Relaxed structures: P-31m SrSb2O6(11-20) on Pnnm FeSe2(010)

2 cells of SrSb2O6(11-20) on 6 of FeSe2(010), with [1-100] along [100]; the film is strained by +4.2% and +0.2% in the plane and −2.0% along its normal. The learned potential PET-MAD placed the film on the substrate, for up to three pairs of terminations. DFT then relaxed up to 6 Å on each side of the interface, with the rest of the substrate held and the rest of the film rigid, and the same atoms of each slab alone.

The interface (48 Fe, 84 O, 28 Sb, 96 Se and 14 Sr atoms), relaxed in r2SCAN+rVV10:
270
Lattice="0 9.5407 0 -10.7149 0 0 0 0 53.76" pbc="T T F"
Se -7.144 3.744 6.534
Se -3.573 3.744 6.534
Se -0.001 3.744 6.534
Se -7.144 8.515 6.534
Se -3.573 8.515 6.534
Se -0.001 8.515 6.534
Fe -8.931 2.478 7.434
Fe -5.359 2.478 7.434
Fe -1.788 2.478 7.434
Fe -8.931 7.248 7.434
Fe -5.359 7.248 7.434
Fe -1.788 7.248 7.434
Se -7.145 1.02 8.011
Se -3.573 1.02 8.011
Se -0.001 1.02 8.011
Se -7.145 5.79 8.011
Se -3.573 5.79 8.011
Se -0.001 5.79 8.011
Se -8.931 3.416 9.443
Se -5.359 3.416 9.443
Se -1.788 3.416 9.443
Se -8.931 8.186 9.443
Se -5.359 8.186 9.443
Se -1.788 8.186 9.443
Fe -7.145 4.764 10.196
Fe -3.573 4.764 10.196
Fe -0.001 4.764 10.196
Fe -7.145 9.534 10.196
Fe -3.573 9.534 10.196
Fe -0.001 9.534 10.196
Se -8.931 1.367 10.944
Se -5.359 1.367 10.944
Se -1.788 1.367 10.944
Se -8.931 6.138 10.944
Se -5.359 6.138 10.944
Se -1.788 6.138 10.944
Se -7.143 3.752 12.313
Se -3.572 3.752 12.313
Se 0 3.752 12.313
Se -7.143 8.523 12.313
Se -3.572 8.523 12.313
Se 0 8.523 12.313
Fe -8.929 2.385 13.063
Fe -5.357 2.385 13.063
Fe -1.786 2.385 13.063
Fe -8.929 7.156 13.063
Fe -5.357 7.156 13.063
Fe -1.786 7.156 13.063
Se -7.143 1.018 13.813
Se -3.572 1.018 13.813
Se 0 1.018 13.813
Se -7.143 5.788 13.813
Se -3.572 5.788 13.813
Se 0 5.788 13.813
Se -8.929 3.403 15.185
Se -5.357 3.403 15.185
Se -1.786 3.403 15.185
Se -8.929 8.174 15.185
Se -5.357 8.174 15.185
Se -1.786 8.174 15.185
Fe -7.143 0 15.935
Fe -3.572 0 15.935
Fe 0 0 15.935
Fe -7.143 4.77 15.935
Fe -3.572 4.77 15.935
Fe 0 4.77 15.935
Se -8.929 1.367 16.686
Se -5.357 1.367 16.686
Se -1.786 1.367 16.686
Se -8.929 6.137 16.686
Se -5.357 6.137 16.686
Se -1.786 6.137 16.686
Se -7.143 3.752 18.058
Se -3.572 3.752 18.058
Se 0 3.752 18.058
Se -7.143 8.523 18.058
Se -3.572 8.523 18.058
Se 0 8.523 18.058
Fe -8.929 2.385 18.808
Fe -5.357 2.385 18.808
Fe -1.786 2.385 18.808
Fe -8.929 7.156 18.808
Fe -5.357 7.156 18.808
Fe -1.786 7.156 18.808
Se -7.143 1.018 19.558
Se -3.572 1.018 19.558
Se 0 1.018 19.558
Se -7.143 5.788 19.558
Se -3.572 5.788 19.558
Se 0 5.788 19.558
Se -8.929 3.403 20.93
Se -5.357 3.403 20.93
Se -1.786 3.403 20.93
Se -8.929 8.174 20.93
Se -5.357 8.174 20.93
Se -1.786 8.174 20.93
Fe -7.143 0 21.68
Fe -3.572 0 21.68
Fe 0 0 21.68
Fe -7.143 4.77 21.68
Fe -3.572 4.77 21.68
Fe 0 4.77 21.68
Se -8.929 1.367 22.43
Se -5.357 1.367 22.43
Se -1.786 1.367 22.43
Se -8.929 6.137 22.43
Se -5.357 6.137 22.43
Se -1.786 6.137 22.43
Se -10.703 3.749 23.802
Se -3.579 3.747 23.773
Se -7.166 3.756 23.829
Se -10.71 8.527 23.805
Se -7.154 8.529 23.833
Se -3.587 8.511 23.778
Fe -1.789 2.385 24.506
Fe -1.788 7.146 24.533
Fe -8.928 2.373 24.589
Fe -5.378 2.4 24.588
Fe -5.376 7.141 24.557
Fe -8.932 7.152 24.573
Se -3.574 1.028 25.236
Se -3.578 5.808 25.238
Se -0.002 1.016 25.304
Se -7.165 5.786 25.344
Se 0 5.774 25.296
Se -7.163 1 25.381
Se -1.819 3.414 26.61
Se -5.354 3.537 26.638
Se -1.808 8.169 26.649
Se -5.355 8.137 26.72
Se -8.921 3.365 26.805
Se -8.953 8.141 26.758
Fe -3.556 0.059 27.241
Fe -3.592 4.837 27.253
Fe -0.059 0.031 27.389
Fe -0.024 4.773 27.379
Fe -7.086 4.79 27.542
Fe -7.149 9.503 27.54
Se -1.909 1.397 28.021
Se -9.021 6.135 28.148
Se -1.837 6.159 28.125
Se -5.291 1.234 28.162
Se -5.255 6.202 28.236
Se -9.019 1.344 28.257
O -0.449 4.052 29.158
O -0.255 8.744 29.172
O -6.971 4.312 29.411
O -6.965 8.652 29.422
Sb -5.808 0.175 30.603
O -1.232 1.682 30.626
Sb -5.758 3.217 30.553
O -7.049 1.713 30.668
Sb -10.647 3.198 30.728
Sb -10.671 0.168 30.757
Sr -7.837 6.568 30.823
Sr -2.775 6.509 31.096
O -4.567 1.673 31.281
O -4.364 4.644 31.386
O -4.437 8.308 31.363
O -9.605 1.678 31.493
O -9.486 4.642 31.537
O -9.502 8.3 31.582
O -1.071 3.739 32.242
O -1.117 9.143 32.247
O -6.551 3.725 32.299
O -6.603 9.201 32.346
O -0.916 6.454 32.65
O -6.363 6.464 32.735
Sr -2.607 1.705 32.919
Sr -7.83 1.715 33.206
Sb -10.51 4.915 33.224
Sb -5.223 4.889 33.167
Sb -10.529 7.998 33.249
Sb -5.243 8.043 33.184
O -3.982 6.481 33.585
O -9.364 6.462 33.789
O -9.412 3.51 34.123
O -4.08 3.504 34.075
O -9.43 9.423 34.121
O -4.095 9.436 34.065
O -6.189 4.689 34.889
O -0.846 4.686 34.88
O -6.19 8.239 34.91
O -0.857 8.243 34.898
O -6.219 1.699 35.162
O -0.861 1.699 35.162
Sb -10.464 0.135 35.784
Sb -5.107 0.135 35.784
Sb -10.466 3.263 35.783
Sb -5.108 3.263 35.783
Sr -7.788 6.47 35.786
Sr -2.43 6.47 35.786
O -9.354 1.7 36.405
O -3.997 1.7 36.405
O -9.354 4.649 36.744
O -3.996 4.649 36.744
O -9.352 8.291 36.744
O -3.995 8.291 36.744
O -6.217 3.52 37.414
O -0.86 3.52 37.414
O -6.218 9.419 37.413
O -0.861 9.419 37.413
O -6.219 6.469 37.752
O -0.861 6.469 37.752
Sr -7.788 1.699 38.376
Sr -2.43 1.699 38.376
Sb -10.464 4.906 38.374
Sb -5.107 4.906 38.374
Sb -10.466 8.034 38.373
Sb -5.108 8.034 38.373
O -9.354 6.471 38.995
O -3.997 6.471 38.995
O -9.352 3.521 39.334
O -3.995 3.521 39.334
O -9.354 9.419 39.334
O -3.996 9.419 39.334
O -6.218 4.649 40.003
O -0.861 4.649 40.003
O -6.217 8.29 40.004
O -0.86 8.29 40.004
O -6.219 1.699 40.342
O -0.861 1.699 40.342
Sb -10.464 0.135 40.964
Sb -5.107 0.135 40.964
Sb -10.466 3.263 40.963
Sb -5.108 3.263 40.963
Sr -7.788 6.47 40.966
Sr -2.43 6.47 40.966
O -9.354 1.7 41.585
O -3.997 1.7 41.585
O -9.354 4.649 41.924
O -3.996 4.649 41.924
O -9.352 8.291 41.924
O -3.995 8.291 41.924
O -6.192 3.517 42.623
O -0.835 3.517 42.623
O -6.191 9.422 42.622
O -0.834 9.422 42.622
O -6.218 6.47 43.007
O -0.86 6.47 43.007
Sb -10.434 4.9 43.573
Sb -5.077 4.9 43.573
Sb -10.434 8.039 43.573
Sb -5.076 8.039 43.573
Sr -7.62 1.698 43.677
Sr -2.263 1.698 43.677
O -9.32 6.47 44.198
O -3.963 6.47 44.198
O -9.17 3.548 44.36
O -3.812 3.548 44.36
O -9.169 9.39 44.363
O -3.812 9.39 44.363
O -6.025 4.537 45.291
O -0.667 4.537 45.291
O -6.024 8.401 45.293
O -0.667 8.401 45.293
O -5.879 1.7 45.885
O -0.521 1.7 45.885
Sb -9.965 0.132 46.119
Sb -4.608 0.132 46.119
Sb -9.964 3.264 46.119
Sb -4.606 3.264 46.119
Sr -7.895 6.468 46.223
Sr -2.537 6.468 46.223
O -8.776 1.699 46.464
O -3.419 1.699 46.464
O -9.219 4.582 47.196
O -3.862 4.582 47.196
O -9.218 8.352 47.191
O -3.86 8.352 47.191

The strained slab of P-31m SrSb2O6(11-20) alone (84 O, 28 Sb and 14 Sr atoms), relaxed in r2SCAN+rVV10:
126
Lattice="0 9.5407 0 -10.7149 0 0 0 0 30.72" pbc="T T F"
O -6.498 4.563 6.572
O -1.141 4.563 6.572
O -6.497 8.383 6.573
O -1.14 8.383 6.573
O -6.955 1.703 7.418
O -1.597 1.702 7.418
Sb -5.738 0.139 7.65
Sb -0.38 0.139 7.649
Sb -5.738 3.266 7.649
Sb -0.381 3.266 7.649
Sr -7.81 6.473 7.552
Sr -2.453 6.473 7.552
O -9.822 1.703 7.807
O -4.465 1.703 7.807
O -9.649 4.517 8.434
O -4.291 4.517 8.434
O -9.649 8.429 8.435
O -4.291 8.429 8.434
O -6.495 3.576 9.418
O -1.137 3.577 9.417
O -6.494 9.37 9.418
O -1.136 9.37 9.418
O -6.31 6.473 9.534
O -0.952 6.473 9.534
Sr -8.051 1.703 10.028
Sr -2.693 1.703 10.028
Sb -10.558 4.914 10.163
Sb -5.201 4.914 10.163
Sb -10.558 8.032 10.164
Sb -5.2 8.032 10.164
O -9.377 6.473 10.651
O -4.02 6.473 10.651
O -9.457 3.515 11.089
O -4.1 3.515 11.089
O -9.456 9.431 11.09
O -4.098 9.431 11.09
O -6.215 4.74 11.854
O -0.857 4.741 11.854
O -6.215 8.205 11.854
O -0.857 8.205 11.854
O -6.285 1.702 12.128
O -0.927 1.702 12.128
Sb -10.53 0.138 12.75
Sb -5.173 0.138 12.75
Sb -10.532 3.267 12.749
Sb -5.174 3.267 12.749
Sr -7.854 6.473 12.752
Sr -2.497 6.473 12.752
O -9.421 1.704 13.371
O -4.063 1.704 13.371
O -9.42 4.652 13.71
O -4.062 4.652 13.71
O -9.419 8.294 13.71
O -4.061 8.294 13.71
O -6.283 3.523 14.38
O -0.926 3.523 14.38
O -6.284 9.422 14.379
O -0.927 9.422 14.379
O -6.285 6.473 14.718
O -0.927 6.473 14.718
Sr -7.854 1.702 15.342
Sr -2.497 1.702 15.342
Sb -10.53 4.909 15.34
Sb -5.173 4.909 15.34
Sb -10.532 8.037 15.339
Sb -5.174 8.037 15.339
O -9.421 6.474 15.961
O -4.063 6.474 15.961
O -9.419 3.524 16.3
O -4.061 3.524 16.3
O -9.42 9.423 16.3
O -4.062 9.423 16.3
O -6.284 4.652 16.969
O -0.927 4.652 16.969
O -6.283 8.293 16.97
O -0.926 8.293 16.97
O -6.285 1.702 17.308
O -0.927 1.702 17.308
Sb -10.53 0.138 17.93
Sb -5.173 0.138 17.93
Sb -10.532 3.267 17.929
Sb -5.174 3.267 17.929
Sr -7.854 6.473 17.932
Sr -2.497 6.473 17.932
O -9.421 1.704 18.551
O -4.063 1.704 18.551
O -9.42 4.652 18.89
O -4.062 4.652 18.89
O -9.419 8.294 18.89
O -4.061 8.294 18.89
O -6.258 3.52 19.588
O -0.901 3.52 19.588
O -6.257 9.425 19.588
O -0.9 9.425 19.588
O -6.284 6.473 19.973
O -0.926 6.473 19.973
Sb -10.5 4.904 20.539
Sb -5.143 4.904 20.539
Sb -10.5 8.043 20.539
Sb -5.142 8.043 20.539
Sr -7.686 1.701 20.643
Sr -2.329 1.701 20.643
O -9.387 6.473 21.164
O -4.029 6.473 21.164
O -9.236 3.551 21.326
O -3.878 3.551 21.326
O -9.236 9.394 21.329
O -3.878 9.394 21.329
O -6.091 4.54 22.258
O -0.733 4.54 22.258
O -6.091 8.404 22.259
O -0.733 8.404 22.259
O -5.945 1.703 22.851
O -0.588 1.703 22.851
Sb -10.031 0.136 23.085
Sb -4.674 0.136 23.085
Sb -10.03 3.268 23.085
Sb -4.673 3.268 23.085
Sr -7.961 6.471 23.189
Sr -2.603 6.471 23.189
O -8.842 1.702 23.43
O -3.485 1.702 23.43
O -9.286 4.585 24.162
O -3.928 4.585 24.162
O -9.284 8.356 24.157
O -3.926 8.356 24.157
